Relaxed point defects in MgHgO2 (P63/mmc)

Each is one defect in a periodic cell, named by the atoms that it adds and removes. Nearby atoms may have rearranged, and its site needn't be the most stable one. Unless it was free, the lattice is the bulk crystal's, which may come from another functional.

Hg in place of one O atom (Hg19Mg18O35, charge -2), loosely relaxed in r2SCAN:
72
Lattice="9.5978 0 0 4.7989 8.3119 0 0 0 12.0286" pbc="T T T"
Mg 3.297 0.009 0.008
Mg 6.513 0.031 0.007
Mg 9.691 5.555 0.022
O 6.545 1.863 0.773
O 3.239 1.862 0.931
O 4.884 4.638 0.936
O 12.92 7.326 0.93
O 8.083 4.624 1.005
O 11.308 4.641 0.973
O 6.475 7.384 0.99
O 9.697 7.384 0.998
Hg 9.87 1.894 1.744
Hg 5.65 1.899 2.79
Hg 12.837 7.231 2.94
Hg 2.981 1.864 2.996
Hg 4.798 4.62 2.96
Hg 8.001 4.555 3.014
Hg 11.183 4.602 2.986
Hg 6.396 7.399 2.997
Hg 9.633 7.412 3.012
Hg 8.15 1.551 3.704
O 3.069 1.848 5.025
O 4.758 4.635 4.977
O 7.969 4.635 5.014
O 11.135 4.635 4.985
O 12.772 7.349 4.975
O 6.372 7.391 4.986
O 9.56 7.383 5.013
O 6.441 1.854 5.2
O 9.59 1.887 5.266
Mg 4.792 2.752 5.915
Mg 3.158 0.015 5.992
Mg 6.356 0.021 6.017
Mg 9.585 0.035 6.033
Mg 11.143 2.78 6.004
Mg 12.765 5.542 5.956
Mg 6.36 5.55 5.961
Mg 9.559 5.56 5.997
Mg 7.99 2.799 6.172
O 4.73 0.929 7.008
O 3.178 3.704 6.954
O 6.353 3.755 7.014
O 4.768 6.468 6.962
O 7.96 6.477 7.014
O 11.171 6.468 7.003
O 1.611 0.883 7.074
O 7.945 0.854 7.111
O 9.575 3.786 7.102
Hg 3.245 3.708 8.925
Hg 4.84 6.455 8.937
Hg 4.802 0.915 8.985
Hg 6.416 3.754 8.975
Hg 8.035 6.477 9.006
Hg 11.228 6.479 8.99
Hg 1.639 0.901 9.05
Hg 8.08 0.882 9.083
Hg 9.629 3.732 9.089
O 3.348 3.728 10.916
O 6.463 3.779 10.945
O 4.909 6.405 10.927
O 4.854 0.908 10.97
O 8.091 6.466 11.009
O 11.287 6.469 10.984
O 1.653 0.943 11.053
O 8.211 0.943 11.075
O 9.698 3.649 11.097
Mg 7.956 2.849 11.899
Mg 1.842 2.854 11.864
Mg 4.907 8.144 11.887
Mg 4.929 2.764 11.991
Mg 3.305 5.536 11.982
Mg 6.492 5.542 12.023

Hg in place of one O atom (Hg19Mg18O35, charge +1, atomic moments summing to 0.8 μB), loosely relaxed in r2SCAN:
72
Lattice="9.5978 0 0 4.7989 8.3119 0 0 0 12.0286" pbc="T T T"
Mg 3.209 0.141 0.014
Mg 6.384 0.14 0.02
O 3.205 2.027 0.974
O 6.386 2.027 0.981
O 4.798 4.767 0.966
O 7.965 4.768 0.99
O 11.221 4.759 1.003
O 6.408 7.516 1
O 9.594 7.549 1.023
O 12.78 7.505 1.002
Hg 9.615 2.774 1.441
Hg 3.17 1.874 2.974
Hg 6.431 1.88 2.981
Hg 4.804 4.623 2.955
Hg 7.949 4.68 3.021
Hg 11.256 4.674 3.037
Hg 6.455 7.32 2.998
Hg 12.734 7.295 3
Hg 9.6 7.427 3.019
Hg 9.56 1.219 3.478
O 4.804 4.5 4.941
O 3.179 1.718 4.963
O 6.431 1.719 4.97
O 8.013 4.512 4.998
O 11.195 4.51 5.014
O 6.407 7.274 5.006
O 9.605 7.279 5
O 12.791 7.265 5.011
O 9.601 1.751 5.419
Mg 4.803 2.642 5.941
Mg 3.203 5.43 5.982
Mg 6.404 5.433 5.974
Mg 9.602 5.442 6.02
Mg 8.01 8.193 6.016
Mg 11.192 8.191 6.022
Mg 1.621 2.667 6.076
Mg 7.985 2.669 6.08
Mg 4.802 8.181 6.155
O 6.38 3.585 6.95
O 4.8 0.826 7.005
O 3.225 3.579 6.951
O 4.804 6.317 7.017
O 7.997 6.348 7.018
O 11.204 6.345 7.029
O 1.678 0.762 7.138
O 7.925 0.762 7.142
O 9.597 3.654 7.1
Hg 3.241 3.742 8.909
Hg 6.362 3.741 8.91
Hg 4.798 0.945 8.991
Hg 4.8 6.477 8.991
Hg 8.007 6.486 8.996
Hg 11.187 6.483 9.008
Hg 1.608 0.931 9.106
Hg 7.985 0.928 9.113
Hg 9.597 3.723 9.075
O 3.315 3.932 10.892
O 6.288 3.928 10.893
O 4.798 1.084 10.987
O 4.797 6.615 10.972
O 8.002 6.613 10.99
O 11.192 6.61 11.001
O 1.549 1.103 11.107
O 8.04 1.104 11.114
O 9.603 3.765 11.1
Mg 1.884 2.992 11.751
Mg 7.719 2.997 11.769
Mg 9.594 0.008 11.991
Mg 4.8 2.936 12.002
Mg 6.379 5.719 11.992
Mg 9.595 5.732 12.019
Mg 12.815 5.715 11.993

Hg in place of one O atom (Hg19Mg18O35, charge -1, atomic moments summing to 0.8 μB), loosely relaxed in r2SCAN:
72
Lattice="9.5978 0 0 4.7989 8.3119 0 0 0 12.0286" pbc="T T T"
Mg 9.717 5.515 0.015
Mg 8.124 8.285 0.002
Mg 11.313 8.294 0.001
O 6.491 1.834 0.83
O 3.313 1.839 0.945
O 4.912 4.607 0.943
O 12.929 7.307 0.934
O 8.107 4.576 1.007
O 11.342 4.604 0.971
O 9.715 7.349 0.999
O 6.5 7.358 0.996
Hg 9.979 1.903 1.613
Hg 5.922 1.909 2.884
Hg 12.793 7.241 2.943
Hg 3.107 1.864 2.981
Hg 4.801 4.625 2.953
Hg 8.003 4.551 3.015
Hg 11.188 4.585 2.983
Hg 6.383 7.412 3.001
Hg 9.61 7.39 3.001
Hg 8.451 1.522 3.711
O 3.076 1.878 4.993
O 7.926 4.646 5.012
O 4.715 4.662 4.961
O 11.095 4.654 4.977
O 6.322 7.428 4.99
O 9.508 7.409 4.995
O 12.715 7.386 4.975
O 6.326 1.881 5.081
O 9.569 1.918 5.408
Mg 4.731 2.796 5.944
Mg 3.122 0.039 5.991
Mg 6.301 0.039 5.997
Mg 11.14 2.822 6.032
Mg 6.318 5.58 5.957
Mg 9.516 5.587 5.999
Mg 12.715 5.58 5.95
Mg 9.554 0.049 6.095
Mg 7.939 2.839 6.169
O 4.698 0.965 6.997
O 3.139 3.745 6.951
O 6.298 3.763 7.002
O 4.719 6.495 6.972
O 7.911 6.502 7.012
O 11.123 6.501 6.998
O 1.602 0.916 7.093
O 7.842 0.911 7.115
O 9.53 3.842 7.125
Hg 3.248 3.716 8.917
Hg 4.828 6.457 8.946
Hg 4.799 0.91 8.974
Hg 6.403 3.736 8.969
Hg 8.021 6.468 9.002
Hg 11.213 6.475 8.983
Hg 1.651 0.899 9.063
Hg 8.024 0.905 9.089
Hg 9.62 3.734 9.097
O 3.399 3.713 10.902
O 6.489 3.729 10.943
O 4.938 6.377 10.931
O 4.89 0.878 10.959
O 8.117 6.429 11.003
O 11.31 6.429 10.976
O 1.684 0.915 11.062
O 8.197 0.917 11.085
O 9.723 3.612 11.092
Mg 1.904 2.842 11.817
Mg 7.963 2.817 11.914
Mg 4.922 8.108 11.884
Mg 4.935 2.747 11.976
Mg 3.332 5.516 11.983
Mg 6.522 5.512 12.019

One O vacancy (Hg38Mg38O75, charge +1, atomic moments summing to 0.7 μB), loosely relaxed in r2SCAN:
151
Lattice="-3.1993 -5.5413 12.0286 -11.1974 -8.3119 0 1.5996 -13.8532 0" pbc="T T T"
Mg -9.593 -16.63 0.027
Mg -6.364 -16.594 0.004
Mg -3.185 -16.608 0.017
Mg -7.99 -13.868 0.011
Mg -4.788 -13.84 0.011
Mg -1.592 -13.847 0.032
Mg -9.589 -11.125 0.006
Mg -6.414 -11.081 0.012
Mg -3.239 -11.068 0.007
Mg -8.006 -8.307 0.027
Mg -4.818 -8.307 0.014
Mg -1.629 -8.288 0.008
Mg 0.007 -5.56 0.015
Mg -6.362 -5.524 0.01
Mg -3.199 -5.54 0.023
Mg -1.604 -2.809 0.014
O -7.987 -17.58 1.013
O -4.793 -17.537 1.031
O -9.59 -14.798 1.035
O -6.39 -14.775 1.025
O -3.182 -14.757 1.038
O 0.034 -14.762 1.021
O -8.002 -12.012 1.027
O -4.802 -11.999 1.027
O -1.573 -11.98 1.019
O -0.003 -9.269 1.014
O -9.632 -9.222 1.012
O -6.422 -9.227 1.033
O -3.208 -9.231 1.024
O -4.805 -6.462 1.037
O -1.596 -6.47 1.036
O -8.026 -6.439 1.017
O -3.196 -3.687 1.048
O 0.005 -3.702 1.032
Hg -9.597 -20.318 2.88
Hg -6.415 -20.304 3.017
Hg -7.992 -17.57 3.012
Hg -4.789 -17.545 3.024
Hg -9.594 -14.79 3.027
Hg -6.396 -14.779 3.016
Hg -3.184 -14.769 3.03
Hg 0.015 -14.77 3.02
Hg -11.198 -12.017 3.025
Hg -8.001 -12.008 3.02
Hg -4.796 -12.003 3.02
Hg -1.582 -11.992 3.018
Hg -0.001 -9.256 3.013
Hg -9.617 -9.229 3.008
Hg -6.411 -9.231 3.024
Hg -3.206 -9.234 3.015
Hg -4.807 -6.457 3.029
Hg -1.596 -6.466 3.028
Hg -3.194 -3.689 3.043
O -9.599 -20.316 5.028
O -6.395 -20.319 5.006
O -4.788 -17.556 5.018
O -11.197 -17.543 5.002
O -7.994 -17.548 5.001
O -1.6 -17.548 5.041
O -9.595 -14.778 5.018
O -6.398 -14.777 5.007
O -3.189 -14.781 5.023
O -0.013 -14.784 5.01
O -11.205 -12.016 5.017
O -7.997 -12.01 5.012
O -4.798 -12.005 5.011
O -1.603 -12.006 5.007
O -9.595 -9.24 4.997
O -6.399 -9.236 5.015
O -3.2 -9.235 5.006
O -4.801 -6.454 5.022
O -1.597 -6.453 5.02
Mg -9.599 -22.176 6.008
Mg -11.211 -19.384 6.022
Mg -7.987 -19.388 6.022
Mg -4.797 -19.394 6.037
Mg -9.595 -16.621 6.024
Mg -6.397 -16.623 6.016
Mg -3.196 -16.625 6.037
Mg -11.193 -13.857 6.037
Mg -7.995 -13.855 6.028
Mg -4.799 -13.847 6.018
Mg -1.604 -13.85 6.032
Mg -12.8 -11.09 6.036
Mg -9.593 -11.092 6.016
Mg -6.4 -11.084 6.029
Mg -3.207 -11.078 6.027
Mg -7.997 -8.316 6.023
Mg -4.805 -8.313 6.019
Mg -1.6 -8.31 6.016
Mg -3.199 -5.539 6.037
O -11.194 -21.24 7.033
O -8.003 -21.243 7.029
O -9.599 -18.473 7.03
O -6.397 -18.467 7.042
O -11.2 -15.706 7.044
O -7.995 -15.704 7.04
O -4.796 -15.699 7.013
O -9.597 -12.93 7.048
O -6.397 -12.931 7.045
O -3.201 -12.926 7.045
O -11.199 -10.161 7.005
O -8.005 -10.158 7.042
O -4.803 -10.154 7.046
O -1.605 -10.155 7.037
O -6.403 -7.386 7.047
O -3.202 -7.386 7.014
O -3.201 -18.47 7.094
O -1.596 -15.695 7.089
O -12.792 -12.935 7.091
Hg -9.561 -23.99 8.986
Hg -11.194 -21.254 9.028
Hg -7.989 -21.226 9.024
Hg -12.791 -18.489 9.029
Hg -9.598 -18.473 9.026
Hg -6.385 -18.464 9.034
Hg -11.21 -15.695 9.035
Hg -8.017 -15.698 9.032
Hg -4.834 -15.679 8.993
Hg -9.613 -12.924 9.039
Hg -6.411 -12.922 9.036
Hg -3.194 -12.944 9.036
Hg -4.8 -10.172 9.038
Hg -7.987 -10.15 9.035
Hg -6.388 -7.378 9.039
Hg -3.201 -7.43 8.994
Hg -3.172 -18.455 9.091
Hg -1.597 -15.73 9.086
Hg -12.824 -12.915 9.087
O -9.518 -23.965 10.979
O -11.196 -21.274 11.023
O -7.97 -21.216 11.019
O -4.768 -21.221 11.033
O -12.787 -18.506 11.022
O -9.596 -18.472 11.021
O -6.367 -18.455 11.027
O -11.225 -15.684 11.027
O -8.032 -15.692 11.024
O -4.877 -15.658 10.984
O -3.193 -12.965 11.029
O -9.629 -12.914 11.031
O -6.424 -12.917 11.028
O -4.795 -10.187 11.031
O -7.973 -10.141 11.028
O -3.198 -7.479 10.986
O -12.795 -24.1 11.102
O -3.123 -18.427 11.106
O -12.873 -12.885 11.103
Mg -11.031 -24.839 11.916
Mg -3.362 -16.529 11.919
Mg -3.199 -5.73 11.919

One Hg vacancy (Hg37Mg38O76, charge -2), relaxed in r2SCAN:
151
Lattice="-3.1993 -5.5413 12.0286 -11.1974 -8.3119 0 1.5996 -13.8532 0" pbc="T T T"
Mg -9.594 -16.633 0.008
Mg -6.417 -16.638 0.011
Mg -3.21 -16.623 0.002
Mg -4.801 -13.857 0.007
Mg -8 -13.849 0.008
Mg -1.588 -13.844 0
Mg -9.603 -11.059 0.005
Mg -6.394 -11.085 0.008
Mg -3.174 -11.092 0.007
Mg -8.01 -8.305 0.005
Mg -4.794 -8.316 0.006
Mg -1.578 -8.325 0.009
Mg -6.424 -5.548 0.004
Mg -3.201 -5.539 0.002
Mg 0.003 -5.532 0
Mg -1.598 -2.744 0.002
Mg -9.598 -22.061 0.091
Mg -8.085 -19.443 0.091
Mg 0.091 -11.13 0.092
O -4.802 -17.553 1.017
O -8.002 -17.542 1.02
O -9.604 -14.766 1.019
O -6.401 -14.776 1.031
O -3.199 -14.776 1.015
O -0.008 -14.774 1.01
O -8.004 -11.999 1.021
O -4.791 -12.004 1.021
O -1.6 -12.01 1.013
O -9.592 -9.233 1.015
O -6.394 -9.236 1.017
O -3.193 -9.234 1.017
O 0.006 -9.225 1.017
O -7.995 -6.472 1.013
O -4.801 -6.464 1.011
O -1.601 -6.46 1.011
O -3.201 -3.69 1.004
O -0.005 -3.686 1.01
O -9.596 -20.316 1.054
Hg -6.516 -20.327 3.006
Hg -8.065 -17.644 3.012
Hg -4.821 -17.558 3.008
Hg -9.602 -14.786 3.011
Hg -6.411 -14.79 3.022
Hg -3.187 -14.77 3.007
Hg 0.053 -14.67 3.003
Hg -11.197 -11.98 3.002
Hg -8.008 -11.985 3.013
Hg -4.777 -12.006 3.013
Hg -1.48 -12.013 3.005
Hg 0.067 -9.333 3.009
Hg -6.408 -9.229 3.01
Hg -3.178 -9.246 3.009
Hg -9.649 -9.125 3.008
Hg -4.816 -6.469 3.003
Hg -1.591 -6.48 3.003
Hg -3.192 -3.679 2.995
O -9.593 -20.317 4.962
O -6.392 -20.323 4.998
O -11.193 -17.542 5.002
O -8.003 -17.537 5.005
O -4.806 -17.545 4.998
O -9.6 -14.77 5.004
O -6.403 -14.777 5.013
O -3.207 -14.78 4.999
O -0.002 -14.775 4.995
O -11.194 -11.999 4.994
O -7.997 -12.002 5.005
O -4.796 -12.009 5.005
O -1.602 -12.016 4.998
O -9.586 -9.233 5.001
O -6.391 -9.238 5.002
O -3.194 -9.24 5.001
O -4.798 -6.469 4.995
O -1.599 -6.47 4.995
O -3.198 -3.694 4.985
Mg -9.597 -22.063 5.924
Mg -11.108 -19.448 5.923
Mg -8.084 -19.443 5.924
Mg -11.194 -24.912 6.003
Mg -4.817 -19.399 6.004
Mg -9.601 -16.636 6.013
Mg -6.416 -16.638 6.014
Mg -3.203 -16.628 6.009
Mg -4.799 -13.861 6.019
Mg -1.586 -13.852 6.009
Mg -11.202 -13.843 6.009
Mg -8.004 -13.848 6.017
Mg -9.606 -11.054 6.01
Mg -6.394 -11.08 6.013
Mg -3.174 -11.093 6.008
Mg -8.008 -8.302 6.01
Mg -4.79 -8.312 6.013
Mg -1.584 -8.326 6.01
Mg -3.199 -5.538 6.006
O -9.6 -23.991 7.025
O -6.416 -18.482 7.019
O -3.203 -18.475 7.008
O -11.2 -15.683 7.029
O -8.004 -15.686 7.036
O -4.808 -15.708 7.038
O -1.613 -15.711 7.01
O -12.804 -12.918 7.008
O -9.603 -12.914 7.029
O -6.4 -12.926 7.033
O -3.209 -12.939 7.03
O -7.985 -10.161 7.03
O -4.787 -10.163 7.029
O -1.583 -10.168 7.02
O -6.385 -7.394 7.026
O -3.191 -7.388 7.032
O -11.222 -21.254 7.054
O -7.974 -21.253 7.056
O -9.6 -18.443 7.057
Hg -9.611 -24.004 9.021
Hg -11.207 -21.243 9.037
Hg -7.997 -21.249 9.038
Hg -12.786 -18.471 9.01
Hg -9.599 -18.462 9.039
Hg -6.41 -18.481 9.01
Hg -3.209 -18.476 9.005
Hg -11.195 -15.695 9.023
Hg -7.996 -15.7 9.028
Hg -4.791 -15.711 9.037
Hg -1.602 -15.692 9.007
Hg -12.791 -12.927 9.005
Hg -9.6 -12.925 9.022
Hg -6.394 -12.931 9.026
Hg -3.195 -12.93 9.023
Hg -8.001 -10.158 9.022
Hg -4.792 -10.154 9.021
Hg -6.4 -7.388 9.018
Hg -3.195 -7.374 9.032
O -12.796 -23.983 10.99
O -9.614 -24.022 11.018
O -11.196 -21.226 11.033
O -8.012 -21.246 11.034
O -4.813 -21.247 11.011
O -12.796 -18.459 11.009
O -9.597 -18.473 11.036
O -6.409 -18.478 11.008
O -3.22 -18.482 10.987
O -11.184 -15.706 11.016
O -7.986 -15.705 11.021
O -4.78 -15.707 11.026
O -12.773 -12.944 10.987
O -9.584 -12.94 11.014
O -6.389 -12.933 11.018
O -3.197 -12.913 11.016
O -8.006 -10.166 11.015
O -4.801 -10.151 11.013
O -3.199 -7.368 11.021

One Mg vacancy (Hg38Mg37O76, charge -2), relaxed in r2SCAN:
151
Lattice="-3.1993 -5.5413 12.0286 -11.1974 -8.3119 0 1.5996 -13.8532 0" pbc="T T T"
Mg -8.01 -19.415 0.007
Mg -9.597 -16.628 0.008
Mg -6.389 -16.617 0.015
Mg -3.197 -16.618 0
Mg -7.999 -13.864 0.006
Mg -1.578 -13.85 0
Mg -4.811 -13.847 0.007
Mg -6.406 -11.08 0.001
Mg 0.012 -11.101 0.002
Mg -6.404 -5.544 -0.001
O -7.972 -17.499 1.019
O -4.786 -17.545 1.022
O -9.607 -14.782 1.021
O -6.4 -14.772 1.024
O -3.253 -14.772 1.009
O -7.976 -12.052 1.007
O -4.807 -11.995 1.02
O -1.627 -11.986 1.031
O -6.347 -9.235 1
O -3.201 -9.225 1.01
O -0.03 -9.186 1.005
O -7.971 -6.452 1.032
O -4.793 -6.467 0.998
O -1.61 -6.464 0.997
O -3.226 -3.738 0.985
O -0.005 -3.723 1.021
O -9.6 -20.029 1.111
O -0.251 -14.919 1.102
O -9.351 -9.379 1.104
Hg -9.598 -20.287 3.047
Hg -6.401 -20.318 3.018
Hg -7.998 -17.54 3.005
Hg -4.799 -17.545 3.009
Hg -9.603 -14.776 3.008
Hg -6.401 -14.775 3.012
Hg -3.207 -14.778 2.996
Hg -0.026 -14.792 3.038
Hg -11.196 -12.001 3.007
Hg -7.996 -12.01 2.994
Hg -4.8 -12.004 3.008
Hg -1.597 -12.008 3.017
Hg -9.571 -9.249 3.041
Hg -6.391 -9.237 2.987
Hg -3.199 -9.238 2.998
Hg -0.005 -9.23 2.993
Hg -4.801 -6.464 2.984
Hg -1.599 -6.464 2.983
Hg -3.204 -3.695 2.971
O -9.598 -20.339 5.046
O -6.405 -20.315 5.013
O -11.197 -17.556 4.992
O -8.006 -17.551 5.003
O -4.813 -17.544 5.001
O -9.599 -14.769 5.001
O -6.403 -14.777 5.006
O -3.197 -14.782 4.994
O 0.022 -14.768 5.038
O -11.188 -11.995 5.002
O -7.998 -11.998 4.993
O -4.794 -12.013 5.002
O -1.594 -12.014 5.012
O -9.613 -9.222 5.04
O -6.4 -9.236 4.986
O -3.197 -9.248 4.991
O -4.806 -6.466 4.973
O -1.593 -6.466 4.973
O -3.196 -3.684 4.966
Mg -9.598 -22.17 6.032
Mg -11.194 -19.4 6.021
Mg -8.005 -19.4 6.025
Mg -4.796 -19.394 6.014
Mg -9.607 -16.62 6.01
Mg -6.405 -16.628 6.021
Mg -3.196 -16.636 6.008
Mg -4.794 -13.864 6.014
Mg -1.589 -13.865 6.017
Mg -11.21 -13.84 6.011
Mg -8.005 -13.842 6.014
Mg -9.603 -11.069 6.019
Mg -6.393 -11.078 6.006
Mg -3.192 -11.086 6.017
Mg -8.003 -8.311 6.014
Mg -4.794 -8.306 6.002
Mg -1.604 -8.306 6.006
Mg -3.201 -5.536 5.996
Mg -1.6 -2.77 6.014
O -9.602 -18.457 7.036
O -6.399 -18.469 7.042
O -3.185 -18.484 6.987
O -11.204 -15.692 7.015
O -8.005 -15.692 7.026
O -4.8 -15.708 7.035
O -1.61 -15.711 7.025
O -12.821 -12.938 6.99
O -9.602 -12.924 7.034
O -6.396 -12.929 7.022
O -3.2 -12.936 7.027
O -7.986 -10.162 7.026
O -4.793 -10.155 7.025
O -1.601 -10.15 7.036
O -6.394 -7.391 7.015
O -3.201 -7.367 6.982
O -9.602 -24.022 7.062
O -11.205 -21.239 7.055
O -7.992 -21.24 7.054
Hg -11.2 -21.24 9.045
Hg -7.998 -21.24 9.044
Hg -12.795 -18.475 9.034
Hg -9.6 -18.467 9.03
Hg -6.408 -18.468 9.04
Hg -3.228 -18.456 8.987
Hg -11.202 -15.697 9.011
Hg -7.999 -15.701 9.02
Hg -4.803 -15.695 9.034
Hg -1.603 -15.705 9.021
Hg -12.773 -12.913 8.99
Hg -9.593 -12.927 9.032
Hg -6.398 -12.93 9.016
Hg -3.196 -12.929 9.02
Hg -8.001 -10.159 9.019
Hg -4.801 -10.165 9.022
Hg -6.398 -7.387 9.01
Hg -3.201 -7.418 8.98
Hg -9.596 -24.009 9.056
O -3.449 -18.324 10.923
O -12.549 -12.784 10.926
O -3.2 -7.675 10.917
O -12.795 -23.982 11.007
O -9.573 -23.966 11.042
O -4.829 -21.252 10.995
O -11.19 -21.24 11.031
O -8.007 -21.237 11.03
O -12.77 -18.519 11.022
O -9.599 -18.479 11.017
O -6.453 -18.469 11.028
O -11.173 -15.717 10.997
O -7.993 -15.709 11.007
O -4.824 -15.652 11.021
O -9.547 -12.932 11.019
O -6.4 -12.932 11.004
O -3.193 -12.922 11.007
O -8.013 -10.159 11.005
O -4.828 -10.205 11.009
Mg -12.812 -16.603 12.026
Mg -6.394 -16.623 12.027
Mg -11.222 -13.854 12.027
Mg -7.989 -13.857 12.02
Mg -4.801 -13.839 12.021
Mg -6.41 -11.087 12.013
Mg -3.203 -11.076 12.02
Mg -4.79 -8.289 12.02
